Relaxed structures: Mg2BeRh5B2

In Mg2BeRh5B2, one B atom in 8 was replaced by C or Ga. All runs used one cell of 40 atoms, in which the atoms and the lattice relaxed.

Mg2BeRh5B2 (P4/mbm), relaxed in PBEsol (VASP):
{"group": "P4/mbm", "cell": {"a": 9.113, "c": 2.852}, "sites": [["B", "4g", 0.1296, 0.3704, 0], ["Be", "2a", 0, 0, 0], ["Mg", "4g", 0.1754, 0.6754, 0], ["Rh", "2c", 0, 0.5, 0.5], ["Rh", "8j", 0.0695, 0.2069, 0.5]]}

Mg2BeRh5B2 (P4/mbm), relaxed in optPBE-vdW (VASP):
{"group": "P4/mbm", "cell": {"a": 9.224, "c": 2.891}, "sites": [["B", "4g", 0.13, 0.37, 0], ["Be", "2a", 0, 0, 0], ["Mg", "4g", 0.1752, 0.6752, 0], ["Rh", "2c", 0, 0.5, 0.5], ["Rh", "8j", 0.07, 0.2068, 0.5]]}

C substituting for B in Mg2BeRh5B2 (P4/mbm), 1 in 8, relaxed in PBEsol (VASP):
{"group": "Amm2", "cell": {"a": 5.694, "b": 12.893, "c": 12.877}, "sites": [["B", "2a", 0, 0, 0.1311], ["B", "2b", 0.5, 0, 0.1285], ["B", "2b", 0.5, 0, 0.8711], ["B", "4d", 0, 0.1293, 0.4998], ["B", "4e", 0.5, 0.1299, 0.4995], ["Be", "4d", 0, 0.2499, 0.2496], ["Be", "4e", 0.5, 0.2495, 0.7502], ["C", "2a", 0, 0, 0.8685], ["Mg", "2a", 0, 0, 0.3245], ["Mg", "2a", 0, 0, 0.6734], ["Mg", "2b", 0.5, 0, 0.3241], ["Mg", "2b", 0.5, 0, 0.6752], ["Mg", "4d", 0, 0.1774, 0.0031], ["Mg", "4e", 0.5, 0.1752, 0.0001], ["Rh", "4c", 0.2458, 0, 0.9988], ["Rh", "4c", 0.2505, 0, 0.4992], ["Rh", "8f", 0.2456, 0.1097, 0.8196], ["Rh", "8f", 0.2499, 0.182, 0.388], ["Rh", "8f", 0.2505, 0.1805, 0.6122], ["Rh", "8f", 0.2506, 0.1118, 0.1809]]}

C substituting for B in Mg2BeRh5B2 (P4/mbm), 1 in 8, relaxed in optPBE-vdW (VASP):
{"group": "Amm2", "cell": {"a": 5.775, "b": 13.051, "c": 13.034}, "sites": [["B", "2a", 0, 0, 0.1314], ["B", "2b", 0.5, 0, 0.1287], ["B", "2b", 0.5, 0, 0.8707], ["B", "4d", 0, 0.1297, 0.4998], ["B", "4e", 0.5, 0.1302, 0.4995], ["Be", "4d", 0, 0.2498, 0.2495], ["Be", "4e", 0.5, 0.2497, 0.7501], ["C", "2a", 0, 0, 0.8677], ["Mg", "2a", 0, 0, 0.3247], ["Mg", "2a", 0, 0, 0.6733], ["Mg", "2b", 0.5, 0, 0.3242], ["Mg", "2b", 0.5, 0, 0.675], ["Mg", "4d", 0, 0.1772, 0.0034], ["Mg", "4e", 0.5, 0.1751, 0.0003], ["Rh", "4c", 0.2463, 0, 0.9989], ["Rh", "4c", 0.2505, 0, 0.4991], ["Rh", "8f", 0.2461, 0.1097, 0.8192], ["Rh", "8f", 0.2499, 0.1823, 0.3883], ["Rh", "8f", 0.2505, 0.1808, 0.6121], ["Rh", "8f", 0.2506, 0.1115, 0.1812]]}

Ga substituting for B in Mg2BeRh5B2 (P4/mbm), 1 in 8, relaxed in PBEsol (VASP):
{"group": "Amm2", "cell": {"a": 5.778, "b": 12.967, "c": 12.979}, "sites": [["B", "2a", 0, 0, 0.1287], ["B", "2b", 0.5, 0, 0.1356], ["B", "2b", 0.5, 0, 0.8692], ["B", "4d", 0, 0.1294, 0.4997], ["B", "4e", 0.5, 0.129, 0.5003], ["Be", "4d", 0, 0.2479, 0.2493], ["Be", "4e", 0.5, 0.2427, 0.2461], ["Ga", "2a", 0, 0, 0.8679], ["Mg", "2a", 0, 0, 0.3259], ["Mg", "2a", 0, 0, 0.6697], ["Mg", "2b", 0.5, 0, 0.3261], ["Mg", "2b", 0.5, 0, 0.6733], ["Mg", "4d", 0, 0.1752, 0.0014], ["Mg", "4e", 0.5, 0.1783, 0.0037], ["Rh", "4c", 0.2506, 0, 0.5002], ["Rh", "4c", 0.2671, 0, 0.0056], ["Rh", "8f", 0.2476, 0.1109, 0.1831], ["Rh", "8f", 0.249, 0.1811, 0.6104], ["Rh", "8f", 0.2494, 0.1795, 0.3896], ["Rh", "8f", 0.2713, 0.1228, 0.8146]]}

Ga substituting for B in Mg2BeRh5B2 (P4/mbm), 1 in 8, relaxed in optPBE-vdW (VASP):
{"group": "Amm2", "cell": {"a": 5.86, "b": 13.12, "c": 13.147}, "sites": [["B", "2a", 0, 0, 0.1294], ["B", "2b", 0.5, 0, 0.136], ["B", "2b", 0.5, 0, 0.869], ["B", "4d", 0, 0.1299, 0.4996], ["B", "4e", 0.5, 0.1294, 0.5001], ["Be", "4d", 0, 0.2479, 0.2492], ["Be", "4e", 0.5, 0.243, 0.2462], ["Ga", "2a", 0, 0, 0.868], ["Mg", "2a", 0, 0, 0.3261], ["Mg", "2a", 0, 0, 0.6692], ["Mg", "2b", 0.5, 0, 0.3263], ["Mg", "2b", 0.5, 0, 0.6731], ["Mg", "4d", 0, 0.175, 0.0019], ["Mg", "4e", 0.5, 0.1781, 0.0033], ["Rh", "4c", 0.2507, 0, 0.5003], ["Rh", "4c", 0.2672, 0, 0.0057], ["Rh", "8f", 0.2478, 0.1108, 0.1836], ["Rh", "8f", 0.2491, 0.1815, 0.61], ["Rh", "8f", 0.2492, 0.1797, 0.3899], ["Rh", "8f", 0.2712, 0.1225, 0.8141]]}
